Relaxed surfaces of GaNb7O12 (P-1)

Miller indices refer to the conventional cell with roughly a = 13.4 Å, b = 6.7 Å, c = 6.7 Å, alpha = 73.5°, beta = 73.5°, gamma = 73.5°. A slab's termination, or an adsorbate's site, needn't be the most stable one. Unless it was free, the lattice is the bulk crystal's, which may come from another functional.

A (100) slab with CO added as an adsorbate (1 C, 2 Ga, 14 Nb and 25 O atoms), relaxed in r2SCAN with the first 13 atoms held:
42
Lattice="6.6579 0 0 1.8586 6.4045 0 0 0 26.3185" pbc="T T F"
O 3.582 2.954 6.178
O 0.829 1.585 6.631
Nb 2.893 1.275 6.939
Ga 6.601 0.015 7.315
O 4.809 0.561 7.262
O 1.594 4.573 7.631
O 3.849 5.866 7.596
Nb 3.455 3.759 7.899
Nb 0.944 2.726 8.351
O 5.433 3.341 8.587
O 6.762 0.877 9.101
Nb 4.6 1.429 9.095
Nb 2.055 0.362 9.491
O 5.914 6.026 9.911
O 3.615 4.632 10.078
O 7.408 3.551 10.378
Nb 5.614 4.237 10.469
Nb 2.659 2.857 10.578
O 4.696 2.388 10.991
O 1.95 1.048 11.443
O 5.477 4.53 12.375
O 2.733 3.194 12.83
Nb 4.77 2.721 13.244
Nb 1.817 1.347 13.348
O 6.68 2.032 13.442
O 3.81 0.948 13.731
O 3.377 5.959 13.907
Nb 5.372 5.218 14.325
Nb 2.833 4.152 14.728
O 7.321 4.704 14.713
O 1.999 2.243 15.236
Nb 6.483 2.853 15.473
Nb 3.972 1.832 15.942
O 5.839 1.012 16.2
O 5.447 6.123 16.205
O 2.612 5.023 16.544
Ga 7.483 5.57 16.494
Nb 4.541 4.331 16.916
O 6.626 3.987 17.183
O 3.822 2.594 17.653
C 4.337 5.127 19.067
O 4.201 5.542 20.109

A (100) slab with H2O added as an adsorbate (2 Ga, 2 H, 14 Nb and 25 O atoms), relaxed in r2SCAN with the first 13 atoms held:
43
Lattice="6.6579 0 0 1.8586 6.4045 0 0 0 26.3185" pbc="T T F"
O 3.582 2.954 6.178
O 0.829 1.585 6.631
Nb 2.893 1.275 6.939
Ga 6.601 0.015 7.315
O 4.809 0.561 7.262
O 1.594 4.573 7.631
O 3.849 5.866 7.596
Nb 3.455 3.759 7.899
Nb 0.944 2.726 8.351
O 5.433 3.341 8.587
O 6.762 0.877 9.101
Nb 4.6 1.429 9.095
Nb 2.055 0.362 9.491
O 5.914 6.026 9.91
O 3.615 4.632 10.077
O 7.407 3.55 10.379
Nb 5.613 4.237 10.472
Nb 2.659 2.857 10.577
O 4.695 2.388 10.992
O 1.954 1.048 11.446
O 5.476 4.539 12.375
O 2.73 3.197 12.827
Nb 4.766 2.73 13.243
Nb 1.812 1.351 13.35
O 6.676 2.036 13.444
O 3.811 0.959 13.756
O 3.368 5.967 13.911
Nb 5.365 5.222 14.328
Nb 2.824 4.157 14.722
O 7.317 4.709 14.722
O 1.994 2.247 15.234
Nb 6.479 2.86 15.468
Nb 3.971 1.828 15.914
O 5.832 1.016 16.196
O 5.441 6.118 16.229
Ga 7.478 5.571 16.496
O 2.611 5.018 16.56
Nb 4.531 4.319 16.887
O 6.602 3.996 17.206
O 3.833 2.605 17.657
H 4.065 3.739 19.302
O 4.421 4.645 19.251
H 5.324 4.576 19.578

A (100) slab (2 Ga, 14 Nb and 24 O atoms), relaxed in r2SCAN with the first 13 atoms held:
40
Lattice="6.6579 0 0 1.8586 6.4045 0 0 0 26.3185" pbc="T T F"
O 3.582 2.954 6.178
O 0.829 1.585 6.631
Nb 2.893 1.275 6.939
Ga 6.601 0.015 7.315
O 4.809 0.561 7.262
O 1.594 4.573 7.631
O 3.849 5.866 7.596
Nb 3.455 3.759 7.899
Nb 0.944 2.726 8.351
O 5.433 3.341 8.587
O 6.762 0.877 9.101
Nb 4.6 1.429 9.095
Nb 2.055 0.362 9.491
O 5.913 6.026 9.91
O 3.615 4.633 10.077
O 7.408 3.551 10.379
Nb 5.614 4.237 10.471
Nb 2.66 2.857 10.577
O 4.696 2.387 10.99
O 1.954 1.047 11.444
O 5.474 4.535 12.376
O 2.732 3.196 12.83
Nb 4.768 2.726 13.243
Nb 1.814 1.347 13.348
O 6.678 2.033 13.44
O 3.811 0.951 13.741
O 3.373 5.962 13.909
Nb 5.371 5.222 14.329
Nb 2.828 4.154 14.725
O 7.324 4.706 14.718
O 1.996 2.244 15.233
Nb 6.484 2.859 15.469
Nb 3.974 1.826 15.921
O 5.835 1.01 16.186
O 5.439 6.123 16.224
Ga 7.484 5.57 16.502
O 2.619 5.023 16.559
Nb 4.534 4.311 16.881
O 6.597 3.999 17.188
O 3.848 2.631 17.642
